Relaxed structures from a DFT study of SiH4 adsorbed on α-cristobalite SiO2(101) with 4.9 NH2 per nm²

They can include metastable forms and reference structures, such as a clean host or a free molecule. Learned potentials proposed many of the starting structures, and made any amorphous part.

A slab (H28N8O56Si33), relaxed in r2SCAN+rVV10 with the first 40 atoms held:
125
Lattice="12.8567 0 0 -2.0524 12.6918 0 0 0 26" pbc="T T F"
H 7.08 2.814 5
H 3.353 5.987 5
H -0.375 9.16 5
H 8.755 12.333 5
H 1.73 0.184 5.474
H 10.859 3.357 5.474
H 7.132 6.53 5.474
H 3.405 9.703 5.474
O 5.86 1.102 6.332
O 2.133 4.275 6.332
O 11.262 7.448 6.332
O 7.535 10.621 6.332
Si 6.589 2.542 6.355
Si 2.862 5.715 6.355
Si -0.866 8.888 6.355
Si 8.264 12.061 6.355
Si 2.254 0.294 6.843
O 9.267 0.518 6.773
Si 11.383 3.467 6.843
O 5.539 3.691 6.773
Si 7.656 6.64 6.843
O 1.812 6.864 6.773
Si 3.929 9.813 6.843
O 10.941 10.037 6.773
O 0 2.816 6.898
O 9.129 5.989 6.898
O 5.402 9.162 6.898
O 1.675 12.335 6.898
Si 5.232 0.017 7.345
O 2.383 1.84 7.29
Si 1.505 3.19 7.345
O 11.512 5.013 7.29
Si 10.634 6.363 7.345
O 7.785 8.186 7.29
Si 6.907 9.536 7.345
O 4.058 11.358 7.29
O 7.806 2.577 7.414
O 4.078 5.75 7.414
O 0.351 8.923 7.414
O 9.48 12.096 7.414
Si 5.375 4.892 7.85
Si 10.779 11.239 7.849
Si 9.103 1.718 7.851
O 10.408 2.673 7.866
O 6.681 5.844 7.866
Si 1.649 8.065 7.851
O 2.954 9.018 7.865
O -0.773 12.192 7.865
O 5.274 0.653 8.825
O 1.543 3.825 8.825
O 10.653 6.997 8.83
O 6.945 10.17 8.824
O 8.901 1.147 9.35
O 5.158 4.326 9.348
O 10.577 10.671 9.347
O 1.45 7.496 9.351
Si 4.68 0.409 10.3
O 0.18 2.154 10.323
Si 0.948 3.577 10.298
O 9.298 5.327 10.33
Si 10.07 6.751 10.31
O 5.589 8.505 10.335
Si 6.348 9.933 10.298
O 1.864 11.676 10.323
O 3.649 1.601 10.649
O 5.317 11.125 10.639
O -0.081 4.77 10.65
O 9.041 7.929 10.706
Si 5.739 4.48 10.849
Si -1.698 10.831 10.848
Si 9.477 1.301 10.854
O 7.213 3.83 10.935
Si 2.024 7.657 10.856
O 10.953 0.664 10.962
O 3.5 7.015 10.969
O -0.222 10.191 10.95
O 9.583 2.853 11.303
O 5.86 6.028 11.307
O 2.133 9.206 11.308
O -1.596 12.379 11.307
O 5.876 0.435 11.386
Si 12.469 1.069 11.384
O 2.147 3.603 11.381
Si 8.727 4.224 11.366
O 11.276 6.769 11.385
Si 5.019 7.414 11.387
O 7.551 9.973 11.375
Si 1.293 10.591 11.38
Si 3.45 2.731 11.799
Si -0.272 5.905 11.798
Si 8.847 9.108 11.814
O 10.181 10.023 11.849
Si 5.125 12.25 11.798
O 8.49 0.509 11.866
O 4.76 3.687 11.868
O 1.037 6.859 11.865
N -0.189 1.743 12.94
N 8.9 4.869 12.945
N 1.487 11.254 12.941
H -0.356 2.741 13.046
N 5.224 8.069 12.952
H 8.524 5.801 13.077
H 5.041 9.062 13.072
H 1.295 12.246 13.061
N 3.195 1.999 13.316
N -0.524 5.177 13.319
N 4.871 11.509 13.31
N 8.533 8.569 13.392
H 8.572 11.755 13.445
H 2.223 1.901 13.59
H 11.364 5.081 13.601
H 7.589 8.261 13.595
H 3.903 11.427 13.601
H 12.275 1.25 13.73
H 8.6 4.28 13.71
H 4.84 7.556 13.732
H 1.117 10.737 13.725
H 9.234 8.114 13.954
H 3.777 2.26 14.095
H 0.068 5.428 14.094
H 5.485 11.711 14.082
Si 8.766 11.488 14.884
H 9.968 10.664 15.14
H 7.561 10.856 15.474
H 11.017 0.107 15.57

A slab (H28N8O56Si33), relaxed in r2SCAN+rVV10 with the first 40 atoms held:
125
Lattice="12.8567 0 0 -2.0524 12.6918 0 0 0 26" pbc="T T F"
H 7.08 2.814 5
H 3.353 5.987 5
H -0.375 9.16 5
H 8.755 12.333 5
H 1.73 0.184 5.474
H 10.859 3.357 5.474
H 7.132 6.53 5.474
H 3.405 9.703 5.474
O 5.86 1.102 6.332
O 2.133 4.275 6.332
O 11.262 7.448 6.332
O 7.535 10.621 6.332
Si 6.589 2.542 6.355
Si 2.862 5.715 6.355
Si -0.866 8.888 6.355
Si 8.264 12.061 6.355
Si 2.254 0.294 6.843
O 9.267 0.518 6.773
Si 11.383 3.467 6.843
O 5.539 3.691 6.773
Si 7.656 6.64 6.843
O 1.812 6.864 6.773
Si 3.929 9.813 6.843
O 10.941 10.037 6.773
O 0 2.816 6.898
O 9.129 5.989 6.898
O 5.402 9.162 6.898
O 1.675 12.335 6.898
Si 5.232 0.017 7.345
O 2.383 1.84 7.29
Si 1.505 3.19 7.345
O 11.512 5.013 7.29
Si 10.634 6.363 7.345
O 7.785 8.186 7.29
Si 6.907 9.536 7.345
O 4.058 11.358 7.29
O 7.806 2.577 7.414
O 4.078 5.75 7.414
O 0.351 8.923 7.414
O 9.48 12.096 7.414
Si 9.103 1.719 7.852
O 10.408 2.672 7.866
Si 5.375 4.892 7.851
O 6.681 5.845 7.866
Si 1.649 8.065 7.851
O 2.954 9.018 7.865
Si 10.778 11.239 7.851
O -0.773 12.191 7.865
O 5.268 0.654 8.824
O 1.54 3.826 8.825
O 10.668 6.998 8.825
O 6.943 10.17 8.825
O 8.898 1.153 9.352
O 5.167 4.328 9.352
O 1.445 7.499 9.351
O 10.574 10.677 9.352
Si 4.667 0.42 10.297
O 0.168 2.163 10.324
Si 0.938 3.587 10.297
O 9.289 5.34 10.322
Si 10.065 6.76 10.297
O 5.56 8.518 10.328
Si 6.338 9.936 10.297
O 1.843 11.69 10.327
O 3.641 1.617 10.642
O -0.09 4.783 10.643
O 9.04 7.955 10.648
O 5.318 11.139 10.639
Si 9.464 1.32 10.859
Si 5.734 4.494 10.858
Si 2.01 7.665 10.859
Si -1.715 10.839 10.858
O 10.938 0.679 10.978
O 7.207 3.849 10.971
O 3.483 7.022 10.981
O -0.239 10.202 10.972
O 9.571 2.872 11.304
O 5.845 6.046 11.305
O 2.119 9.217 11.304
O -1.617 12.388 11.318
O 5.865 0.444 11.382
Si 12.457 1.083 11.39
O 2.134 3.612 11.382
Si 8.726 4.252 11.38
O 11.261 6.78 11.384
Si 5.003 7.428 11.389
O 7.535 9.955 11.383
Si 1.28 10.602 11.386
Si 3.44 2.744 11.796
Si -0.288 5.913 11.794
Si 8.841 9.089 11.796
Si 5.115 12.263 11.796
O 8.475 0.528 11.872
O 4.745 3.703 11.87
O 1.018 6.873 11.867
O 10.158 10.031 11.86
N -0.192 1.764 12.943
N 8.932 4.914 12.943
N 5.212 8.091 12.949
N 1.489 11.263 12.946
H -0.353 2.763 13.044
H 8.701 5.897 13.061
H 5.02 9.083 13.069
H 1.3 12.255 13.069
N 3.186 2.002 13.31
N -0.538 5.174 13.311
N 8.57 8.396 13.322
N 4.854 11.518 13.306
H 8.538 11.822 13.419
H 2.213 1.905 13.579
H 11.347 5.076 13.583
H 7.612 8.292 13.631
H 3.88 11.426 13.573
H 12.27 1.278 13.735
H 8.579 4.384 13.727
H 4.846 7.574 13.735
H 1.123 10.745 13.732
H 3.76 2.277 14.091
H 0.041 5.445 14.09
H 9.236 8.46 14.072
H 5.434 11.765 14.092
Si 8.677 11.568 14.867
H 9.855 10.715 15.152
H 7.453 10.924 15.405
H 10.919 0.173 15.572

A slab (H28N8O56Si33), relaxed in r2SCAN+rVV10 with the first 40 atoms held:
125
Lattice="12.8567 0 0 -2.0524 12.6918 0 0 0 26" pbc="T T F"
H 7.08 2.814 5
H 3.353 5.987 5
H -0.375 9.16 5
H 8.755 12.333 5
H 1.73 0.184 5.474
H 10.859 3.357 5.474
H 7.132 6.53 5.474
H 3.405 9.703 5.474
O 5.86 1.102 6.332
O 2.133 4.275 6.332
O 11.262 7.448 6.332
O 7.535 10.621 6.332
Si 6.589 2.542 6.355
Si 2.862 5.715 6.355
Si -0.866 8.888 6.355
Si 8.264 12.061 6.355
Si 2.254 0.294 6.843
O 9.267 0.518 6.773
Si 11.383 3.467 6.843
O 5.539 3.691 6.773
Si 7.656 6.64 6.843
O 1.812 6.864 6.773
Si 3.929 9.813 6.843
O 10.941 10.037 6.773
O 0 2.816 6.898
O 9.129 5.989 6.898
O 5.402 9.162 6.898
O 1.675 12.335 6.898
Si 5.232 0.017 7.345
O 2.383 1.84 7.29
Si 1.505 3.19 7.345
O 11.512 5.013 7.29
Si 10.634 6.363 7.345
O 7.785 8.186 7.29
Si 6.907 9.536 7.345
O 4.058 11.358 7.29
O 7.806 2.577 7.414
O 4.078 5.75 7.414
O 0.351 8.923 7.414
O 9.48 12.096 7.414
Si 9.103 1.719 7.852
O 10.408 2.672 7.866
Si 5.376 4.893 7.851
O 6.681 5.846 7.865
Si 1.648 8.065 7.852
O 2.954 9.018 7.866
Si 10.777 11.238 7.851
O -0.774 12.191 7.865
O 5.268 0.651 8.826
O 1.542 3.822 8.826
O 10.67 6.999 8.825
O 6.942 10.172 8.825
O 8.899 1.152 9.351
O 5.171 4.331 9.352
O 1.443 7.5 9.352
O 10.568 10.674 9.351
Si 4.664 0.411 10.297
O 0.159 2.169 10.329
Si 0.936 3.588 10.297
O 9.299 5.341 10.328
Si 10.07 6.763 10.298
O 5.576 8.505 10.324
Si 6.341 9.931 10.297
O 1.837 11.682 10.322
O 3.636 1.605 10.646
O -0.083 4.791 10.639
O 9.044 7.96 10.643
O 5.312 11.125 10.645
Si 9.464 1.318 10.859
Si 5.739 4.49 10.859
Si 2.01 7.665 10.859
Si -1.721 10.839 10.857
O 10.938 0.674 10.979
O 7.216 3.855 10.973
O 3.485 7.026 10.975
O -0.247 10.194 10.967
O 9.572 2.869 11.306
O 5.835 6.038 11.323
O 2.115 9.215 11.308
O -1.609 12.39 11.306
O 5.859 0.432 11.384
Si 12.457 1.08 11.389
O 2.134 3.606 11.384
Si 8.735 4.254 11.387
O 11.268 6.786 11.383
Si 5.004 7.428 11.39
O 7.539 9.958 11.382
Si 1.271 10.596 11.38
Si 3.439 2.738 11.795
Si -0.286 5.914 11.796
Si 8.843 9.088 11.797
Si 5.114 12.256 11.795
O 8.472 0.524 11.866
O 4.758 3.678 11.859
O 1.023 6.87 11.871
O 10.149 10.046 11.87
N -0.193 1.743 12.949
N 8.943 4.916 12.947
N 5.21 8.111 12.942
N 1.473 11.26 12.942
H 5.053 9.111 13.041
H -0.391 2.733 13.069
H 8.754 5.908 13.069
H 1.24 12.243 13.058
N 3.166 2.043 13.32
N -0.548 5.17 13.306
N 8.59 8.347 13.311
N 4.865 11.519 13.312
H 3.149 5.492 13.414
H 2.209 1.941 13.632
H 11.337 5.089 13.585
H 7.616 8.25 13.581
H 3.893 11.419 13.585
H 12.298 1.223 13.734
H 8.577 4.399 13.734
H 4.812 7.629 13.735
H 1.117 10.731 13.725
H 3.837 2.09 14.067
H 0.052 5.384 14.086
H 9.164 8.621 14.092
H 5.444 11.79 14.091
Si 3.295 5.237 14.862
H 4.47 4.379 15.141
H 2.07 4.596 15.401
H 3.49 6.532 15.57

A slab (H28N8O56Si33), relaxed in r2SCAN+rVV10 with the first 40 atoms held:
125
Lattice="12.8567 0 0 -2.0524 12.6918 0 0 0 26" pbc="T T F"
H 7.08 2.814 5
H 3.353 5.987 5
H -0.375 9.16 5
H 8.755 12.333 5
H 1.73 0.184 5.474
H 10.859 3.357 5.474
H 7.132 6.53 5.474
H 3.405 9.703 5.474
O 5.86 1.102 6.332
O 2.133 4.275 6.332
O 11.262 7.448 6.332
O 7.535 10.621 6.332
Si 6.589 2.542 6.355
Si 2.862 5.715 6.355
Si -0.866 8.888 6.355
Si 8.264 12.061 6.355
Si 2.254 0.294 6.843
O 9.267 0.518 6.773
Si 11.383 3.467 6.843
O 5.539 3.691 6.773
Si 7.656 6.64 6.843
O 1.812 6.864 6.773
Si 3.929 9.813 6.843
O 10.941 10.037 6.773
O 0 2.816 6.898
O 9.129 5.989 6.898
O 5.402 9.162 6.898
O 1.675 12.335 6.898
Si 5.232 0.017 7.345
O 2.383 1.84 7.29
Si 1.505 3.19 7.345
O 11.512 5.013 7.29
Si 10.634 6.363 7.345
O 7.785 8.186 7.29
Si 6.907 9.536 7.345
O 4.058 11.358 7.29
O 7.806 2.577 7.414
O 4.078 5.75 7.414
O 0.351 8.923 7.414
O 9.48 12.096 7.414
Si 9.103 1.719 7.852
O 10.408 2.672 7.866
Si 5.375 4.892 7.851
O 6.681 5.845 7.866
Si 1.649 8.065 7.851
O 2.954 9.018 7.865
Si 10.778 11.239 7.851
O -0.773 12.191 7.865
O 5.268 0.653 8.824
O 1.54 3.826 8.824
O 10.668 6.998 8.825
O 6.943 10.17 8.825
O 8.898 1.153 9.352
O 5.167 4.328 9.351
O 1.445 7.499 9.351
O 10.573 10.677 9.352
Si 4.668 0.419 10.298
O 0.17 2.162 10.323
Si 0.938 3.586 10.296
O 9.29 5.339 10.322
Si 10.065 6.759 10.297
O 5.561 8.517 10.328
Si 6.338 9.936 10.297
O 1.844 11.688 10.327
O 3.641 1.615 10.642
O -0.09 4.781 10.643
O 9.039 7.953 10.648
O 5.318 11.137 10.64
Si 9.464 1.319 10.859
Si 5.734 4.494 10.858
Si 2.01 7.665 10.859
Si -1.715 10.838 10.858
O 10.939 0.679 10.977
O 7.208 3.849 10.971
O 3.484 7.022 10.98
O -0.238 10.202 10.972
O 9.571 2.871 11.305
O 5.846 6.045 11.305
O 2.118 9.216 11.305
O -1.617 12.387 11.319
O 5.865 0.443 11.382
Si 12.458 1.083 11.39
O 2.135 3.612 11.382
Si 8.727 4.251 11.381
O 11.262 6.78 11.383
Si 5.003 7.427 11.389
O 7.536 9.955 11.383
Si 1.28 10.601 11.386
Si 3.44 2.743 11.796
Si -0.288 5.912 11.794
Si 8.841 9.088 11.795
Si 5.115 12.262 11.796
O 8.476 0.527 11.871
O 4.746 3.702 11.87
O 1.018 6.871 11.866
O 10.159 10.029 11.86
N -0.191 1.765 12.942
N 8.932 4.914 12.943
N 5.213 8.091 12.949
N 1.489 11.262 12.946
H -0.351 2.765 13.042
H 8.702 5.897 13.062
H 5.019 9.082 13.068
H 1.299 12.254 13.068
N 3.187 2.002 13.31
N -0.538 5.174 13.311
N 8.571 8.394 13.322
N 4.855 11.518 13.307
H 8.539 11.826 13.416
H 2.213 1.906 13.58
H 11.346 5.074 13.581
H 7.612 8.293 13.63
H 3.881 11.427 13.576
H 12.271 1.281 13.735
H 8.58 4.383 13.726
H 4.847 7.573 13.735
H 1.123 10.745 13.732
H 3.761 2.276 14.091
H 0.037 5.449 14.091
H 9.234 8.467 14.073
H 5.438 11.762 14.091
Si 8.686 11.572 14.863
H 9.865 10.719 15.142
H 7.465 10.927 15.406
H 10.931 0.177 15.569
